Relaxed structures from a DFT study of the Σ33 (225)[1-10] symmetric tilt grain boundary in fcc Rh

They can include metastable forms and reference structures, such as a clean host or a free molecule. Learned potentials proposed many of the starting structures, and made any amorphous part.

One form of the boundary (Rh76), relaxed in r2SCAN:
76
Lattice="2.6874 0 0 0 15.4382 0 0 0 25.5335" pbc="T T T"
Rh 0.672 14.994 0.282
Rh 2.016 3.968 0.481
Rh 0.672 8.403 0.696
Rh 2.016 12.875 1.166
Rh 0.672 1.873 1.634
Rh 2.016 6.322 1.687
Rh 0.672 10.741 2.055
Rh 0.672 4.268 2.749
Rh 2.016 15.246 2.658
Rh 2.016 8.652 3.027
Rh 0.672 13.013 3.443
Rh 2.016 2.245 3.974
Rh 0.672 6.607 3.963
Rh 2.016 10.864 4.353
Rh 2.016 14.409 5.195
Rh 0.672 4.415 5.286
Rh 0.672 8.841 5.451
Rh 0.672 1.122 5.972
Rh 0.672 12.134 6.137
Rh 2.016 6.69 6.229
Rh 2.016 3.145 7.071
Rh 2.016 9.964 7.45
Rh 0.672 14.326 7.461
Rh 0.672 5.294 7.981
Rh 2.016 0.933 8.397
Rh 0.672 11.987 8.675
Rh 2.016 7.527 8.766
Rh 0.672 3.022 9.369
Rh 2.016 14.041 9.736
Rh 0.672 9.592 9.79
Rh 2.016 5.156 10.258
Rh 0.672 0.684 10.728
Rh 2.016 11.687 10.942
Rh 0.672 7.275 11.142
Rh 2.016 2.796 11.65
Rh 0.672 13.789 12.045
Rh 2.016 9.369 12.145
Rh 0.672 4.923 12.54
Rh 2.016 0.444 13.049
Rh 0.672 11.47 13.248
Rh 2.016 7.036 13.463
Rh 0.672 2.563 13.932
Rh 2.016 13.565 14.401
Rh 0.672 9.117 14.454
Rh 2.016 4.697 14.822
Rh 0.672 0.193 15.425
Rh 2.016 11.171 15.516
Rh 0.672 6.787 15.794
Rh 2.016 2.425 16.21
Rh 2.016 8.831 16.73
Rh 0.672 13.193 16.741
Rh 0.672 4.574 17.12
Rh 0.672 1.029 17.962
Rh 2.016 11.023 18.053
Rh 2.016 6.597 18.218
Rh 2.016 14.316 18.739
Rh 2.016 3.304 18.904
Rh 0.672 8.748 18.995
Rh 0.672 12.293 19.838
Rh 2.016 1.112 20.228
Rh 0.672 5.474 20.216
Rh 2.016 10.144 20.747
Rh 0.672 14.506 21.164
Rh 2.016 3.451 21.442
Rh 0.672 7.912 21.533
Rh 2.016 12.416 22.136
Rh 0.672 1.398 22.503
Rh 2.016 5.846 22.556
Rh 0.672 10.283 23.025
Rh 2.016 14.755 23.495
Rh 0.672 3.751 23.709
Rh 2.016 8.163 23.909
Rh 0.672 12.642 24.417
Rh 2.016 1.649 24.812
Rh 0.672 6.07 24.912
Rh 2.016 10.515 25.307

One form of the boundary (Rh76), relaxed in r2SCAN:
76
Lattice="2.6874 0 0 0 15.4382 0 0 0 25.5336" pbc="T T T"
Rh 0.672 11.687 0.171
Rh 2.016 0.684 0.385
Rh 0.672 5.156 0.855
Rh 2.016 9.592 1.324
Rh 0.672 14.041 1.377
Rh 2.016 3.022 1.744
Rh 0.672 7.526 2.347
Rh 2.016 11.987 2.438
Rh 0.672 0.932 2.716
Rh 2.016 5.294 3.133
Rh 0.672 9.964 3.664
Rh 2.016 14.326 3.652
Rh 0.672 3.145 4.042
Rh 0.672 6.69 4.885
Rh 2.016 12.134 4.976
Rh 2.016 1.122 5.141
Rh 2.016 8.841 5.662
Rh 2.016 4.415 5.827
Rh 0.672 14.409 5.918
Rh 0.672 10.864 6.761
Rh 0.672 2.245 7.139
Rh 2.016 6.607 7.15
Rh 2.016 13.013 7.67
Rh 0.672 8.652 8.086
Rh 2.016 4.268 8.364
Rh 0.672 15.246 8.456
Rh 2.016 10.741 9.059
Rh 0.672 6.322 9.426
Rh 2.016 1.873 9.479
Rh 0.672 12.875 9.948
Rh 2.016 8.403 10.418
Rh 0.672 3.968 10.632
Rh 2.016 14.994 10.831
Rh 0.672 10.515 11.34
Rh 2.016 6.07 11.735
Rh 0.672 1.649 11.835
Rh 2.016 12.642 12.23
Rh 0.672 8.163 12.738
Rh 2.016 3.751 12.938
Rh 0.672 14.755 13.152
Rh 2.016 10.283 13.622
Rh 2.016 1.398 14.144
Rh 0.672 5.846 14.091
Rh 0.672 12.416 14.511
Rh 2.016 7.912 15.114
Rh 0.672 3.452 15.205
Rh 2.016 14.506 15.483
Rh 0.672 10.144 15.899
Rh 0.672 1.112 16.419
Rh 2.016 5.474 16.43
Rh 2.016 12.293 16.809
Rh 0.672 3.304 17.743
Rh 2.016 8.748 17.651
Rh 0.672 14.316 17.908
Rh 0.672 6.597 18.429
Rh 0.672 11.023 18.594
Rh 2.016 1.029 18.685
Rh 2.016 4.574 19.527
Rh 0.672 8.831 19.917
Rh 2.016 13.193 19.906
Rh 0.672 2.425 20.437
Rh 2.016 6.787 20.853
Rh 0.672 11.171 21.131
Rh 2.016 0.193 21.222
Rh 0.672 4.697 21.825
Rh 2.016 9.117 22.193
Rh 0.672 13.565 22.246
Rh 2.016 2.563 22.715
Rh 0.672 7.036 23.184
Rh 2.016 11.47 23.399
Rh 0.672 0.444 23.598
Rh 2.016 4.923 24.107
Rh 0.672 9.369 24.502
Rh 2.016 13.789 24.602
Rh 0.672 2.796 24.997
Rh 2.016 7.275 25.505

One form of the boundary (Rh74), relaxed in r2SCAN:
74
Lattice="2.6874 0 0 0 15.4382 0 0 0 24.9105" pbc="T T T"
Rh 1.344 15.09 0.271
Rh 0 4.096 0.509
Rh 1.344 8.535 0.759
Rh 0 13.001 1.209
Rh 1.344 1.998 1.549
Rh 0 6.451 1.786
Rh 1.344 10.855 2.105
Rh 0 15.329 2.593
Rh 1.344 4.404 2.839
Rh 0 8.762 3.02
Rh 0 12.42 3.748
Rh 0 2.346 3.775
Rh 1.344 6.777 4.148
Rh 1.344 14.496 4.701
Rh 0 4.701 5.101
Rh 0 10.065 5.074
Rh 0 1.042 5.829
Rh 1.344 12.123 6.01
Rh 0 7.61 6.256
Rh 1.344 3.136 6.744
Rh 0 14.17 7.063
Rh 1.344 9.717 7.3
Rh 0 5.282 7.64
Rh 1.344 0.816 8.09
Rh 0 11.815 8.34
Rh 1.344 7.371 8.578
Rh 0 2.916 9.059
Rh 1.344 13.909 9.368
Rh 0 9.477 9.621
Rh 1.344 5.038 9.947
Rh 0 0.568 10.393
Rh 1.344 11.579 10.652
Rh 0 7.151 10.911
Rh 1.344 2.681 11.357
Rh 0 13.68 11.684
Rh 1.344 9.249 11.936
Rh 0 4.803 12.245
Rh 1.344 0.348 12.726
Rh 0 11.342 12.964
Rh 1.344 6.903 13.214
Rh 0 2.437 13.664
Rh 1.344 13.44 14.005
Rh 0 8.987 14.241
Rh 1.344 4.583 14.56
Rh 0 0.109 15.048
Rh 1.344 11.034 15.295
Rh 0 6.677 15.475
Rh 0 3.018 16.204
Rh 0 13.092 16.23
Rh 1.344 8.661 16.604
Rh 1.344 0.942 17.156
Rh 0 5.373 17.529
Rh 0 10.737 17.556
Rh 0 14.396 18.284
Rh 1.344 3.315 18.465
Rh 0 7.829 18.712
Rh 1.344 12.303 19.199
Rh 0 1.268 19.519
Rh 1.344 5.721 19.755
Rh 0 10.156 20.095
Rh 1.344 14.622 20.545
Rh 0 3.623 20.796
Rh 1.344 8.067 21.033
Rh 0 12.522 21.514
Rh 1.344 1.529 21.823
Rh 0 5.961 22.076
Rh 1.344 10.4 22.403
Rh 0 14.87 22.849
Rh 1.344 3.86 23.107
Rh 0 8.287 23.366
Rh 1.344 12.758 23.812
Rh 0 1.758 24.139
Rh 1.344 6.19 24.391
Rh 0 10.635 24.7

One form of the boundary (Rh74), relaxed in r2SCAN:
74
Lattice="2.6874 0 0 0 15.4382 0 0 0 24.9176" pbc="T T T"
Rh 0 13.767 0.16
Rh 1.344 2.764 0.467
Rh 0 7.227 0.969
Rh 1.344 11.66 1.167
Rh 0 0.659 1.438
Rh 1.344 5.129 1.942
Rh 0 9.554 2.212
Rh 1.344 13.997 2.456
Rh 0 2.997 2.768
Rh 1.344 7.469 3.324
Rh 0 11.904 3.46
Rh 1.344 0.881 3.745
Rh 0 5.402 4.288
Rh 1.344 9.849 4.495
Rh 0 14.238 4.767
Rh 1.344 3.171 5.059
Rh 0 7.819 5.675
Rh 1.344 12.192 5.742
Rh 0 1.072 6.017
Rh 0 4.61 6.77
Rh 1.344 9.984 7.055
Rh 1.344 14.458 7.151
Rh 1.344 6.682 7.668
Rh 0 12.268 8.019
Rh 0 2.272 8.105
Rh 0 8.66 8.824
Rh 1.344 4.329 9.019
Rh 0 15.25 9.256
Rh 1.344 10.776 9.761
Rh 0 6.383 10.055
Rh 1.344 1.911 10.314
Rh 0 12.916 10.594
Rh 1.344 8.459 11.118
Rh 0 4.023 11.329
Rh 1.344 14.997 11.567
Rh 0 10.547 12.084
Rh 1.344 6.113 12.364
Rh 0 1.671 12.619
Rh 1.344 12.674 12.926
Rh 0 8.211 13.428
Rh 1.344 3.779 13.626
Rh 0 14.779 13.897
Rh 1.344 10.309 14.401
Rh 0 5.884 14.67
Rh 1.344 1.441 14.914
Rh 0 12.441 15.227
Rh 1.344 7.969 15.783
Rh 0 3.534 15.919
Rh 1.344 14.557 16.204
Rh 0 10.036 16.746
Rh 1.344 5.589 16.954
Rh 0 1.2 17.226
Rh 1.344 12.267 17.518
Rh 0 7.619 18.134
Rh 1.344 3.246 18.201
Rh 0 14.366 18.476
Rh 0 10.828 19.229
Rh 1.344 5.454 19.514
Rh 1.344 0.98 19.61
Rh 1.344 8.756 20.127
Rh 0 3.17 20.477
Rh 0 13.166 20.563
Rh 0 6.778 21.283
Rh 1.344 11.11 21.478
Rh 0 0.188 21.715
Rh 1.344 4.662 22.22
Rh 0 9.055 22.513
Rh 1.344 13.527 22.773
Rh 0 2.522 23.053
Rh 1.344 6.979 23.577
Rh 0 11.415 23.788
Rh 1.344 0.442 24.025
Rh 0 4.891 24.542
Rh 1.344 9.325 24.823

The cleaved cell (Rh74, net moment 1.9 μB), relaxed in r2SCAN:
74
Lattice="2.6874 0 0 0 15.4382 0 0 0 37.9105" pbc="T T F"
Rh 2.671 12.459 6.625
Rh 2.671 3.599 7.28
Rh 1.327 14.54 7.516
Rh 2.671 10.102 7.903
Rh 1.327 5.653 8.238
Rh 2.671 1.197 8.387
Rh 1.327 12.175 8.826
Rh 2.671 7.756 9.088
Rh 1.327 3.305 9.48
Rh 2.671 14.305 9.778
Rh 1.327 9.836 10.145
Rh 2.671 5.431 10.519
Rh 1.327 0.985 10.727
Rh 2.671 11.957 11.119
Rh 1.327 7.521 11.461
Rh 2.671 3.078 11.768
Rh 1.327 14.07 12.054
Rh 2.671 9.615 12.456
Rh 1.327 5.182 12.804
Rh 2.671 0.75 13.028
Rh 1.327 11.716 13.422
Rh 2.671 7.28 13.79
Rh 1.327 2.865 14.093
Rh 2.671 13.841 14.35
Rh 1.327 9.374 14.806
Rh 2.671 4.955 15.162
Rh 1.327 0.522 15.329
Rh 2.671 11.5 15.708
Rh 1.327 7.046 16.144
Rh 2.671 2.613 16.363
Rh 1.327 13.621 16.634
Rh 2.671 9.181 17.143
Rh 2.671 0.258 17.59
Rh 1.327 4.639 17.589
Rh 1.327 11.32 18.019
Rh 2.671 6.874 18.452
Rh 2.671 2.414 18.912
Rh 2.671 13.449 18.885
Rh 1.327 9.008 19.537
Rh 1.327 0.276 19.968
Rh 2.671 4.781 19.966
Rh 2.671 11.236 20.274
Rh 2.671 7.195 21.049
Rh 1.327 2.77 21.151
Rh 2.671 13.77 21.357
Rh 1.327 5.197 22.225
Rh 2.671 9.536 22.193
Rh 2.671 0.782 22.335
Rh 1.327 11.815 22.517
Rh 1.327 7.586 23.346
Rh 2.671 3.202 23.442
Rh 1.327 14.262 23.585
Rh 2.671 5.612 24.534
Rh 1.327 10.004 24.484
Rh 1.327 1.235 24.667
Rh 2.671 12.301 24.808
Rh 2.671 8.027 25.652
Rh 1.327 3.653 25.752
Rh 2.671 14.708 25.883
Rh 1.327 6.063 26.833
Rh 2.671 10.458 26.751
Rh 2.671 1.683 26.959
Rh 1.327 12.722 27.079
Rh 1.327 8.5 27.924
Rh 2.671 4.075 28.047
Rh 1.327 15.136 28.139
Rh 2.671 6.516 29.101
Rh 1.327 10.923 29.079
Rh 1.327 2.142 29.307
Rh 2.671 13.161 29.373
Rh 1.327 4.558 30.249
Rh 2.671 8.955 30.187
Rh 2.671 0.153 30.315
Rh 1.327 6.988 31.286

The cleaved cell (Rh74, net moment 1.8 μB), relaxed in r2SCAN:
74
Lattice="2.6874 0 0 0 15.4382 0 0 0 37.9105" pbc="T T F"
Rh 0.002 12.418 6.569
Rh 1.346 7.711 7.078
Rh 1.346 14.497 7.459
Rh 0.002 9.991 7.757
Rh 0.002 5.483 7.999
Rh 0.002 1.182 8.393
Rh 1.346 12.114 8.753
Rh 0.002 7.74 9.241
Rh 1.346 3.404 9.257
Rh 0.002 14.31 9.72
Rh 1.346 9.843 10.117
Rh 0.002 5.412 10.504
Rh 1.346 1.028 10.66
Rh 0.002 11.975 11.042
Rh 1.346 7.516 11.499
Rh 0.002 3.098 11.683
Rh 1.346 14.087 11.996
Rh 0.002 9.625 12.429
Rh 1.346 5.195 12.78
Rh 0.002 0.76 12.96
Rh 1.346 11.734 13.361
Rh 0.002 7.281 13.826
Rh 1.346 2.867 14.003
Rh 0.002 13.853 14.297
Rh 1.346 9.391 14.767
Rh 0.002 4.963 15.133
Rh 1.346 0.532 15.268
Rh 0.002 11.518 15.656
Rh 1.346 7.055 16.148
Rh 0.002 2.619 16.286
Rh 1.346 13.636 16.583
Rh 0.002 9.198 17.109
Rh 0.002 0.275 17.532
Rh 1.346 4.631 17.556
Rh 1.346 11.34 17.969
Rh 0.002 6.885 18.431
Rh 0.002 13.469 18.833
Rh 0.002 2.434 18.852
Rh 1.346 9.025 19.498
Rh 1.346 0.291 19.911
Rh 0.002 4.796 19.932
Rh 0.002 11.253 20.227
Rh 0.002 7.209 21.02
Rh 1.346 2.79 21.096
Rh 0.002 13.778 21.304
Rh 1.346 5.211 22.202
Rh 0.002 9.547 22.151
Rh 0.002 0.795 22.264
Rh 1.346 11.823 22.47
Rh 1.346 7.594 23.313
Rh 0.002 3.213 23.395
Rh 1.346 14.272 23.528
Rh 1.346 10.012 24.439
Rh 0.002 5.625 24.528
Rh 1.346 1.242 24.575
Rh 0.002 12.314 24.759
Rh 0.002 8.037 25.625
Rh 1.346 3.653 25.71
Rh 0.002 14.719 25.818
Rh 0.002 10.466 26.694
Rh 1.346 6.074 26.816
Rh 0.002 1.671 26.892
Rh 1.346 12.731 27.035
Rh 1.346 8.501 27.889
Rh 0.002 4.101 27.98
Rh 1.346 15.129 28.099
Rh 1.346 10.941 29.027
Rh 0.002 6.537 29.149
Rh 1.346 2.113 29.164
Rh 0.002 13.174 29.331
Rh 0.002 8.969 30.071
Rh 1.346 4.557 30.223
Rh 0.002 0.149 30.309
Rh 0.002 2.59 31.341

The cleaved cell (Rh74, net moment 3.2 μB), relaxed in r2SCAN under constraints:
74
Lattice="2.6874 0 0 0 15.4382 0 0 0 37.9105" pbc="T T F"
Rh 0 12.363 5.935
Rh 1.344 14.416 6.875
Rh 0 9.991 7.172
Rh 0 1.034 7.868
Rh 1.344 12.049 8.131
Rh 0 7.661 8.446
Rh 1.344 3.14 8.851
Rh 0 14.151 9.149
Rh 1.344 9.709 9.419
Rh 0 5.269 9.666
Rh 1.344 0.824 10.147
Rh 0 11.817 10.416
Rh 1.344 7.349 10.68
Rh 0 2.918 11.128
Rh 1.344 13.924 11.436
Rh 0 9.482 11.719
Rh 1.344 5.034 12.017
Rh 0 0.57 12.453
Rh 1.344 11.579 12.728
Rh 0 7.151 12.986
Rh 1.344 2.681 13.432
Rh 0 13.68 13.759
Rh 1.344 9.249 14.012
Rh 0 4.803 14.321
Rh 1.344 0.348 14.802
Rh 0 11.342 15.039
Rh 1.344 6.903 15.29
Rh 0 2.437 15.74
Rh 1.344 13.44 16.08
Rh 0 8.987 16.316
Rh 1.344 4.583 16.635
Rh 0 0.109 17.123
Rh 1.344 11.034 17.37
Rh 0 6.677 17.551
Rh 0 3.018 18.279
Rh 0 13.092 18.306
Rh 1.344 8.661 18.679
Rh 1.344 0.942 19.231
Rh 0 5.373 19.605
Rh 0 10.737 19.631
Rh 0 14.396 20.36
Rh 1.344 3.315 20.54
Rh 0 7.829 20.787
Rh 1.344 12.303 21.275
Rh 0 1.268 21.594
Rh 1.344 5.721 21.83
Rh 0 10.156 22.171
Rh 1.344 14.622 22.621
Rh 0 3.623 22.871
Rh 1.344 8.067 23.109
Rh 0 12.522 23.59
Rh 1.344 1.529 23.899
Rh 0 5.961 24.151
Rh 1.344 10.4 24.478
Rh 0 14.87 24.924
Rh 1.344 3.86 25.183
Rh 0 8.289 25.457
Rh 1.344 12.753 25.894
Rh 0 1.763 26.191
Rh 1.344 6.205 26.474
Rh 0 10.638 26.782
Rh 1.344 15.068 27.231
Rh 0 4.098 27.494
Rh 1.344 8.544 27.763
Rh 0 12.988 28.245
Rh 1.344 1.99 28.492
Rh 0 6.432 28.762
Rh 1.344 10.859 29.06
Rh 0 15.38 29.464
Rh 1.344 4.33 29.779
Rh 0 8.753 30.042
Rh 0 2.272 30.739
Rh 1.344 6.696 31.035
Rh 0 4.644 31.976

The cleaved cell (Rh74, net moment 1.6 μB), relaxed in r2SCAN under constraints:
74
Lattice="2.6874 0 0 0 15.4382 0 0 0 37.9105" pbc="T T F"
Rh 0 10.015 6.576
Rh 0 1.081 7.297
Rh 1.344 12.074 7.522
Rh 0 7.642 7.812
Rh 1.344 3.145 8.214
Rh 0 14.146 8.419
Rh 1.344 9.708 8.778
Rh 0 5.268 9.005
Rh 1.344 0.803 9.502
Rh 0 11.825 9.789
Rh 1.344 7.357 10.041
Rh 0 2.923 10.493
Rh 1.344 13.924 10.773
Rh 0 9.479 11.065
Rh 1.344 5.036 11.365
Rh 0 0.568 11.795
Rh 1.344 11.579 12.073
Rh 0 7.151 12.331
Rh 1.344 2.681 12.777
Rh 0 13.68 13.104
Rh 1.344 9.249 13.357
Rh 0 4.803 13.666
Rh 1.344 0.348 14.147
Rh 0 11.342 14.384
Rh 1.344 6.903 14.635
Rh 0 2.437 15.085
Rh 1.344 13.44 15.425
Rh 0 8.987 15.661
Rh 1.344 4.583 15.98
Rh 0 0.109 16.468
Rh 1.344 11.034 16.715
Rh 0 6.677 16.896
Rh 0 3.018 17.624
Rh 0 13.092 17.651
Rh 1.344 8.661 18.024
Rh 1.344 0.942 18.576
Rh 0 5.373 18.95
Rh 0 10.737 18.976
Rh 0 14.396 19.705
Rh 1.344 3.315 19.885
Rh 0 7.829 20.132
Rh 1.344 12.303 20.62
Rh 0 1.268 20.939
Rh 1.344 5.721 21.175
Rh 0 10.156 21.516
Rh 1.344 14.622 21.966
Rh 0 3.623 22.216
Rh 1.344 8.067 22.454
Rh 0 12.522 22.935
Rh 1.344 1.529 23.244
Rh 0 5.961 23.496
Rh 1.344 10.4 23.823
Rh 0 14.87 24.269
Rh 1.344 3.86 24.528
Rh 0 8.296 24.832
Rh 1.344 12.738 25.224
Rh 0 1.762 25.553
Rh 1.344 6.198 25.835
Rh 0 10.632 26.189
Rh 1.344 15.076 26.533
Rh 0 4.101 26.86
Rh 1.344 8.56 27.152
Rh 0 12.954 27.486
Rh 1.344 1.977 27.851
Rh 0 6.434 28.13
Rh 1.344 10.944 28.635
Rh 0 15.314 28.768
Rh 1.344 4.257 29.153
Rh 0 8.74 29.43
Rh 0 13.046 29.987
Rh 0 2.137 30.204
Rh 1.344 6.642 30.399
Rh 1.344 15.271 30.923
Rh 0 4.581 31.335
